Relaxed structures: amorphous Fe84B8P8

A learned potential made each cell by melting and quenching, and DFT then relaxed it at 0 K.

A cell of the glass, with its volume free (8 B, 84 Fe and 8 P atoms), relaxed in r2SCAN:
100
Lattice="10.4455 0 0 0 10.4455 0 0 0 10.4455" pbc="T T T"
Fe 7.435 1.913 0.053
Fe 10.026 7.85 0.143
Fe 2.149 0.667 0.176
Fe 7.41 4.634 0.3
Fe 1.226 5.718 0.265
Fe 4.508 1.54 0.377
Fe 1.952 3.144 0.386
Fe 3.66 9.171 0.607
P 1.699 7.915 0.834
Fe 9.949 1.439 0.974
Fe 7.187 7.223 1.315
Fe 5.224 5.568 1.428
B 4.986 7.679 1.402
Fe 6.184 9.435 1.547
P 2.908 4.824 1.647
Fe 9.157 5.791 1.676
Fe 5.918 3.138 1.931
B 3.352 0.407 1.98
Fe 8.471 3.342 1.97
Fe 7.768 0.92 2.225
Fe 0.572 3.988 2.18
Fe 8.873 8.806 2.153
Fe 3.435 2.61 2.258
Fe 3.124 6.987 2.305
Fe 1.676 9.498 2.419
Fe 1.458 1.421 2.452
Fe 0.366 7.142 2.779
Fe 5.395 0.837 2.879
P 10.104 0.09 3.006
Fe 7.084 5.076 3.018
Fe 4.204 9.036 3.067
Fe 9.828 2.245 3.449
Fe 5.701 7.074 3.363
Fe 4.169 4.831 3.576
Fe 6.907 9.136 3.799
Fe 1.779 5.477 3.924
Fe 8.308 7.006 3.893
Fe 9.51 4.695 4.02
Fe 3.197 0.535 4.125
Fe 4.579 2.561 4.343
Fe 7.283 2.769 4.308
Fe 1.728 2.897 4.407
P 3.593 6.908 4.45
B 5.826 4.221 4.523
Fe 1.887 8.377 4.483
Fe 8.349 0.617 4.615
Fe 9.706 8.911 4.594
Fe 0.951 0.452 5.073
Fe 0.004 6.684 5.233
B 6.764 7.343 5.289
Fe 4.95 8.527 5.439
Fe 5.872 0.711 5.468
Fe 9.585 2.832 5.604
Fe 7.407 5.167 5.649
Fe 5.089 5.882 5.719
Fe 0.849 4.652 6.041
Fe 3.122 3.998 6.074
Fe 7.538 9.208 6.137
Fe 3.445 1.406 6.364
Fe 5.407 3.363 6.412
B 9.357 5.142 6.424
Fe 2.361 6.725 6.394
Fe 2.924 9.495 6.472
Fe 9.581 0.53 6.629
Fe 0.552 8.683 6.587
Fe 8.589 7.198 6.682
Fe 1.264 2.321 6.801
Fe 7.631 2.612 7.009
Fe 6.286 7.167 7.364
B 6.14 5.031 7.455
Fe 5.467 9.577 7.456
Fe 9.849 3.589 7.821
Fe 5.395 1.478 7.922
Fe 4.132 5.096 7.946
Fe 0.099 6.414 7.917
Fe 1.292 0.23 7.956
Fe 7.552 0.427 7.968
Fe 4.023 7.739 8.064
Fe 8.04 5.095 8.154
Fe 9.4 9.063 8.246
B 7.252 8.853 8.345
Fe 1.692 4.299 8.402
Fe 3.378 2.573 8.553
P 2.313 6.35 8.639
Fe 3.633 10.304 8.825
Fe 9.418 1.347 8.923
Fe 1.718 8.505 8.926
B 8.169 3.141 9.016
Fe 6.068 3.462 8.955
P 0.992 2.246 9.095
Fe 5.855 5.898 9.443
Fe 8.001 7.241 9.383
Fe 5.971 0.059 9.772
Fe 5.715 8.202 9.795
P 9.549 5.72 9.863
P 0.097 10.022 9.979
Fe 9.816 3.59 10.311
Fe 4.225 4.042 10.314
Fe 8.126 9.661 10.34
Fe 3.629 6.724 10.403

A cell of the glass, with its volume free (8 B, 84 Fe and 8 P atoms), relaxed in r2SCAN:
100
Lattice="10.4529 0 0 0 10.4529 0 0 0 10.4529" pbc="T T T"
Fe 4.973 0.676 0.008
Fe 2.893 8.375 0.111
Fe 2.223 4.362 0.164
Fe 7.046 4.224 0.351
P 9.183 9.484 0.368
B 1.637 6.535 0.504
Fe 4.811 2.986 0.55
Fe 6.154 6.49 0.63
Fe 5.272 8.775 0.567
Fe 1.192 10.041 0.682
B 6.854 9.989 0.688
Fe 9.833 4.24 0.919
Fe 9.993 1.344 1.082
Fe 2.62 1.905 1.147
Fe 3.677 6.307 1.051
Fe 6.855 1.695 1.17
B 5.117 4.851 1.259
Fe 10.143 6.664 1.597
Fe 3.507 10.094 1.771
Fe 7.631 8.109 1.887
Fe 1.419 5.268 2.228
Fe 8.238 0.224 2.302
Fe 7.956 5.571 2.348
Fe 1.817 7.89 2.271
Fe 3.492 4.017 2.381
Fe 10.139 9.173 2.368
Fe 0.791 2.871 2.529
Fe 6.077 3.559 2.525
Fe 8.539 2.946 2.59
Fe 5.951 10.105 2.587
Fe 4.689 1.586 2.677
Fe 4.229 7.99 2.673
Fe 1.533 0.4 2.896
Fe 5.578 5.88 3.151
P 9.412 7.286 3.634
P 2.863 2.26 3.729
Fe 3.249 5.96 3.747
Fe 9.799 4.759 3.782
P 6.074 8.338 3.901
Fe 9.811 1.087 3.953
Fe 6.902 1.594 4.105
B 2.666 7.859 4.205
Fe 8.253 9.216 4.222
Fe 7.298 4.251 4.343
Fe 0.977 6.534 4.45
Fe 0.828 9.073 4.445
Fe 3.549 9.69 4.374
Fe 1.629 4.052 4.515
Fe 4.629 3.676 4.572
Fe 7.441 6.75 4.653
Fe 1.464 1.31 5.122
Fe 4.6 7.34 5.265
Fe 4.75 1.302 5.383
Fe 8.578 2.835 5.728
B 6.296 2.988 5.735
Fe 6.167 9.674 5.803
Fe 8.531 0.333 5.87
Fe 9.528 7.824 5.947
Fe 2.919 5.259 6.017
Fe 5.941 5.272 5.953
B 10.211 1.549 6.145
Fe 2.972 2.714 6.324
Fe 8.528 5.271 6.335
Fe 2.17 7.847 6.272
P 2.641 10.322 6.355
Fe 0.268 10.008 6.612
Fe 0.334 3.496 6.687
Fe 0.559 5.883 6.838
Fe 6.673 1.347 7.035
B 7.148 3.689 7.149
Fe 6.724 7.558 7.102
Fe 4.289 8.797 7.186
Fe 4.941 3.581 7.365
Fe 4.42 6.203 7.435
Fe 1.445 1.489 7.689
Fe 8.456 9.393 7.745
Fe 4.211 0.777 7.88
Fe 9.151 1.695 7.925
P 0.399 8.03 7.894
Fe 2.225 4.319 8.091
Fe 8.911 6.818 8.139
Fe 2.17 9.398 8.431
Fe 8.894 4.173 8.476
Fe 6.745 5.447 8.501
Fe 6.109 9.812 8.556
Fe 2.475 6.688 8.856
Fe 10.449 0.032 9.077
Fe 3.473 2.625 9.146
Fe 6.432 2.591 9.075
Fe 5.004 7.472 9.181
B 4.163 9.449 9.246
Fe 0.323 5.561 9.441
Fe 0.609 2.778 9.624
Fe 4.541 4.915 9.552
Fe 7.907 0.504 9.703
P 2.36 0.781 9.668
Fe 7.448 8.163 9.719
P 8.623 2.616 10.16
Fe 0.342 7.962 10.155
Fe 8.511 6.143 10.396

A cell of the glass, with its volume free (8 B, 84 Fe and 8 P atoms), relaxed in r2SCAN:
100
Lattice="10.4607 0 0 0 10.4607 0 0 0 10.4607" pbc="T T T"
Fe 2.926 5.99 0.077
B 4.389 2.415 0.241
Fe 2.333 3.204 0.205
Fe 0.589 5.86 0.241
Fe 5.997 8.298 0.492
Fe 10.281 3.604 0.838
Fe 1.013 9.428 0.763
B 9.418 9.403 0.862
Fe 3.219 0.842 1.005
Fe 0.628 1.355 1.067
Fe 7.709 3.392 1.089
Fe 4.855 4.403 1.197
Fe 8.752 5.763 1.171
P 6.759 10.407 1.153
Fe 8.809 0.802 1.639
Fe 6.485 6.255 1.712
Fe 5.775 1.947 1.773
B 3.685 2.77 1.832
Fe 4.232 7.061 1.844
Fe 1.864 7.227 1.945
Fe 10.075 7.741 2.005
Fe 7.874 8.47 1.993
P 2.781 9.346 2.082
Fe 2.562 4.776 2.193
Fe 4.974 9.649 2.194
Fe 1.868 2.496 2.69
B 8.831 4.237 2.71
Fe 0.216 5.305 2.872
Fe 10.09 2.613 3.142
Fe 1.146 0.129 3.238
Fe 6.719 4.397 3.152
Fe 7.093 10.34 3.4
Fe 3.636 0.852 3.463
Fe 8.445 6.419 3.535
Fe 6.03 7.868 3.627
Fe 7.834 2.362 3.662
Fe 4.707 5.717 3.731
P 9.225 0.443 3.929
Fe 3.871 3.408 3.934
Fe 3.402 8.331 3.899
P 5.732 1.71 4.108
Fe 0.714 8.253 4.138
Fe 2.393 6.158 4.334
Fe 8.597 8.584 4.73
Fe 1.195 4.01 4.758
Fe 5.171 9.883 4.824
Fe 8.778 4.331 4.877
Fe 1.761 1.663 5.068
Fe 6.617 6.025 5.219
Fe 0.021 6.21 5.227
Fe 9.851 2.06 5.498
Fe 6.277 3.556 5.518
Fe 2.752 9.89 5.506
Fe 7.26 0.796 5.718
Fe 10.388 10.119 5.698
Fe 4.321 1.882 5.87
Fe 4.048 4.914 5.935
Fe 4.383 7.571 5.928
B 10.171 8.073 6.206
Fe 1.842 7.842 6.299
Fe 6.66 8.376 6.288
B 8.182 2.742 6.449
Fe 8.516 6.494 6.594
Fe 1.893 5.471 6.775
Fe 2.455 3.19 6.888
Fe 10.041 4.211 6.895
Fe 4.92 10.42 7.118
P 2.567 0.863 7.168
P 5.04 3.555 7.446
Fe 7.529 4.4 7.495
Fe 5.721 5.964 7.503
Fe 8.74 8.821 7.53
Fe 8.891 0.812 7.556
Fe 0.563 1.799 7.632
Fe 6.597 1.986 7.72
Fe 0.614 9.405 7.844
Fe 0.071 6.744 7.911
P 6.928 10.211 8.009
Fe 3.143 9.265 8.078
Fe 3.487 6.932 8.18
Fe 5.473 8.391 8.499
Fe 3.888 1.935 8.702
Fe 3.555 4.569 8.759
B 1.799 5.915 8.818
Fe 9.05 2.819 8.933
Fe 0.973 4.063 8.855
Fe 7.514 7.001 8.866
Fe 9.18 5.21 9.199
Fe 1.963 0.596 9.457
Fe 1.587 7.893 9.495
Fe 5.847 3.324 9.616
Fe 9.957 0.239 9.663
B 0.51 2.224 9.705
Fe 5.169 0.274 9.896
Fe 5.155 6.305 9.929
Fe 7.862 9.468 9.896
Fe 7.474 1.407 9.976
Fe 9.61 7.837 9.976
P 7.061 5.109 10.124
Fe 3.636 8.631 10.412

A cell of the glass, with its volume free (8 B, 84 Fe and 8 P atoms), relaxed in r2SCAN:
100
Lattice="10.4439 0 0 0 10.4439 0 0 0 10.4439" pbc="T T T"
Fe 1.297 1.984 0.002
Fe 7.039 0.94 0.091
Fe 4.689 4.622 0.373
Fe 4.658 7.594 0.439
Fe 7.627 8.717 0.371
P 1.232 10.148 0.408
Fe 8.937 2.416 0.575
Fe 6.624 6.042 0.614
Fe 4.695 1.706 0.681
P 2.818 3.387 0.878
Fe 2.471 5.596 0.898
Fe 3.46 9.901 1.014
Fe 1.922 7.923 1.239
B 8.399 0.165 1.357
Fe 8.587 4.716 1.352
Fe 9.913 8.992 1.425
Fe 6.604 3.297 1.577
Fe 0.318 6.099 1.81
Fe 5.96 9.942 1.756
Fe 0.454 3.553 1.89
Fe 8.49 7.062 2.109
Fe 10.245 0.993 2.187
Fe 2.219 1.809 2.449
Fe 6.197 7.72 2.4
Fe 4.334 6.009 2.47
Fe 4.431 3.209 2.627
Fe 7.163 1.339 2.932
Fe 1.631 9.794 2.875
Fe 4.294 0.676 2.952
P 8.865 2.973 2.979
Fe 2.415 4.505 3.143
Fe 6.73 5.257 3.128
B 2.144 6.734 3.064
Fe 3.82 8.453 3.122
Fe 8.235 9.509 3.05
Fe 0.06 7.763 3.477
B 6.166 3.155 3.582
Fe 9.1 5.238 3.725
B 1.171 1.025 4.138
Fe 0.509 3.078 4.342
Fe 7.797 7.461 4.277
Fe 5.975 9.642 4.31
Fe 9.359 1.038 4.502
Fe 0.894 5.666 4.549
P 5.569 6.922 4.479
Fe 2.891 2.471 4.73
Fe 4.98 4.437 4.735
Fe 3.371 6.209 4.801
Fe 3.093 0.031 4.857
Fe 5.271 1.743 4.888
Fe 7.484 3.418 5.091
Fe 1.966 7.998 5.072
Fe 0.437 9.69 5.073
B 2.465 4.4 5.248
P 8.625 9.287 5.297
Fe 4.331 8.49 5.635
Fe 7.347 0.698 5.85
Fe 9.724 7.165 5.793
P 9.555 4.594 5.853
Fe 7.445 5.873 6.03
Fe 1.069 1.208 6.277
Fe 9.322 2.347 6.462
B 6.014 4.492 6.518
Fe 6.782 8.274 6.475
Fe 1.231 3.563 6.728
Fe 4.974 6.363 6.72
Fe 5.24 10.414 6.843
Fe 3.443 1.655 6.939
Fe 3.847 4.121 6.882
Fe 2.02 5.833 6.926
Fe 2.718 9.641 7.027
Fe 5.892 2.594 7.085
B 3.06 7.554 7.077
Fe 9.512 10.222 7.265
Fe 0.894 8.053 7.357
Fe 7.879 3.974 7.517
Fe 10.043 5.377 7.9
Fe 8.878 7.62 8.02
Fe 4.701 8.365 8.093
Fe 7.907 1.537 8.306
B 1.953 2.144 8.323
Fe 1.081 0.208 8.476
Fe 5.746 4.975 8.5
Fe 7.339 9.649 8.51
Fe 10.307 2.444 8.612
P 5.511 1.236 8.831
Fe 3.599 6.178 8.882
Fe 6.617 7.244 8.888
Fe 1.973 4.199 9.03
Fe 3.999 2.985 9.053
Fe 3.337 0.519 9.173
Fe 2.582 8.595 9.297
P 8.054 5.08 9.454
Fe 1.152 6.553 9.49
Fe 10.435 8.69 9.502
Fe 6.59 3.17 9.705
Fe 5.333 9.671 9.894
Fe 9.445 0.361 9.982
Fe 10.339 4.47 10.152
Fe 9.184 6.835 10.31
